Relaxed surfaces of Pt2RhCu (R-3m)

Miller indices refer to the conventional cell with roughly a = 2.7 Å, c = 52.9 Å. A slab's termination, or an adsorbate's site, needn't be the most stable one. Unless it was free, the lattice is the bulk crystal's, which may come from another functional.

A (0001) slab (2 Cu, 4 Pt and 2 Rh atoms), relaxed in RPBE:
8
Lattice="2.7586 0 0 -1.3793 2.3891 0 0 0 29.7802" pbc="T T F"
Pt 0 0 7.18
Cu 1.379 0.796 9.326
Pt 0 1.593 11.5
Rh 0 0 13.815
Rh 1.379 0.796 15.965
Pt 0 1.593 18.281
Cu 0 0 20.454
Pt 1.379 0.796 22.6

A (0001) slab with H added as an adsorbate (8 Cu, 1 H, 16 Pt and 8 Rh atoms), relaxed in RPBE with the first 24 atoms held:
33
Lattice="5.5173 0 0 -2.7586 4.7781 0 0 0 29.7802" pbc="T T F"
Pt 0 0 5.93
Pt 2.759 0 5.93
Pt -1.379 2.389 5.93
Pt 1.379 2.389 5.93
Cu 1.379 0.796 8.076
Cu 4.138 0.796 8.076
Cu 0 3.185 8.076
Cu 2.759 3.185 8.076
Pt 0 1.593 10.25
Pt 2.759 1.593 10.25
Pt -1.379 3.982 10.25
Pt 1.379 3.982 10.25
Rh 0 0 12.565
Rh 2.759 0 12.565
Rh -1.379 2.389 12.565
Rh 1.379 2.389 12.565
Rh 1.379 0.796 14.715
Rh 4.138 0.796 14.715
Rh 0 3.185 14.715
Rh 2.759 3.185 14.715
Pt 0 1.593 17.031
Pt 2.759 1.593 17.031
Pt -1.379 3.982 17.031
Pt 1.379 3.982 17.031
Cu 0 0.005 19.205
Cu 2.759 0 19.2
Cu -1.375 2.387 19.205
Cu 1.375 2.387 19.205
Pt 2.759 3.185 21.35
Pt 1.409 0.779 21.392
Pt 4.108 0.779 21.392
Pt 0 3.22 21.392
H 0 1.593 22.277

A (0001) slab with H added as an adsorbate (8 Cu, 1 H, 16 Pt and 8 Rh atoms), relaxed in RPBE with the first 24 atoms held:
33
Lattice="5.5173 0 0 -2.7586 4.7781 0 0 0 29.7802" pbc="T T F"
Pt 0 0 5.93
Pt 2.759 0 5.93
Pt -1.379 2.389 5.93
Pt 1.379 2.389 5.93
Cu 1.379 0.796 8.076
Cu 4.138 0.796 8.076
Cu 0 3.185 8.076
Cu 2.759 3.185 8.076
Pt 0 1.593 10.25
Pt 2.759 1.593 10.25
Pt -1.379 3.982 10.25
Pt 1.379 3.982 10.25
Rh 0 0 12.565
Rh 2.759 0 12.565
Rh -1.379 2.389 12.565
Rh 1.379 2.389 12.565
Rh 1.379 0.796 14.715
Rh 4.138 0.796 14.715
Rh 0 3.185 14.715
Rh 2.759 3.185 14.715
Pt 0 1.593 17.031
Pt 2.759 1.593 17.031
Pt -1.379 3.982 17.031
Pt 1.379 3.982 17.031
Cu 0 0 19.214
Cu 2.759 0.001 19.2
Cu 1.38 2.389 19.2
Cu 4.137 2.389 19.2
Pt 0 3.185 21.344
Pt 1.407 0.813 21.397
Pt 4.11 0.813 21.397
Pt 2.759 3.153 21.397
H 0 0 22.285

A (0001) slab with H added as an adsorbate (8 Cu, 1 H, 16 Pt and 8 Rh atoms), relaxed in RPBE with the first 24 atoms held:
33
Lattice="5.5173 0 0 -2.7586 4.7781 0 0 0 29.7802" pbc="T T F"
Pt 0 0 5.93
Pt 2.759 0 5.93
Pt -1.379 2.389 5.93
Pt 1.379 2.389 5.93
Cu 1.379 0.796 8.076
Cu 4.138 0.796 8.076
Cu 0 3.185 8.076
Cu 2.759 3.185 8.076
Pt 0 1.593 10.25
Pt 2.759 1.593 10.25
Pt -1.379 3.982 10.25
Pt 1.379 3.982 10.25
Rh 0 0 12.565
Rh 2.759 0 12.565
Rh -1.379 2.389 12.565
Rh 1.379 2.389 12.565
Rh 1.379 0.796 14.715
Rh 4.138 0.796 14.715
Rh 0 3.185 14.715
Rh 2.759 3.185 14.715
Pt 0 1.593 17.031
Pt 2.759 1.593 17.031
Pt -1.379 3.982 17.031
Pt 1.379 3.982 17.031
Cu 0.01 0.006 19.203
Cu 2.749 0.006 19.203
Cu -1.379 2.389 19.199
Cu 1.379 2.378 19.203
Pt 4.138 0.796 21.35
Pt 0.001 3.186 21.35
Pt 2.758 3.186 21.35
Pt 1.379 0.796 21.455
H 1.379 0.796 23.014

A (0001) slab with O2H added as an adsorbate (8 Cu, 1 H, 2 O, 16 Pt and 8 Rh atoms), relaxed in RPBE with the first 24 atoms held:
35
Lattice="5.5173 0 0 -2.7586 4.7781 0 0 0 29.7802" pbc="T T F"
Pt 0 0 5.93
Pt 2.759 0 5.93
Pt -1.379 2.389 5.93
Pt 1.379 2.389 5.93
Cu 1.379 0.796 8.076
Cu 4.138 0.796 8.076
Cu 0 3.185 8.076
Cu 2.759 3.185 8.076
Pt 0 1.593 10.25
Pt 2.759 1.593 10.25
Pt -1.379 3.982 10.25
Pt 1.379 3.982 10.25
Rh 0 0 12.565
Rh 2.759 0 12.565
Rh -1.379 2.389 12.565
Rh 1.379 2.389 12.565
Rh 1.379 0.796 14.715
Rh 4.138 0.796 14.715
Rh 0 3.185 14.715
Rh 2.759 3.185 14.715
Pt 0 1.593 17.031
Pt 2.759 1.593 17.031
Pt -1.379 3.982 17.031
Pt 1.379 3.982 17.031
Cu 0.028 0.016 19.207
Cu 2.726 0.023 19.206
Cu 1.378 2.351 19.206
Cu 4.135 2.393 19.183
Pt 4.134 0.799 21.32
Pt -0.003 3.187 21.319
Pt 2.753 3.185 21.326
Pt 1.378 0.797 21.48
O 1.305 0.619 23.544
O 1.858 1.721 24.251
H 1.079 2.306 24.37
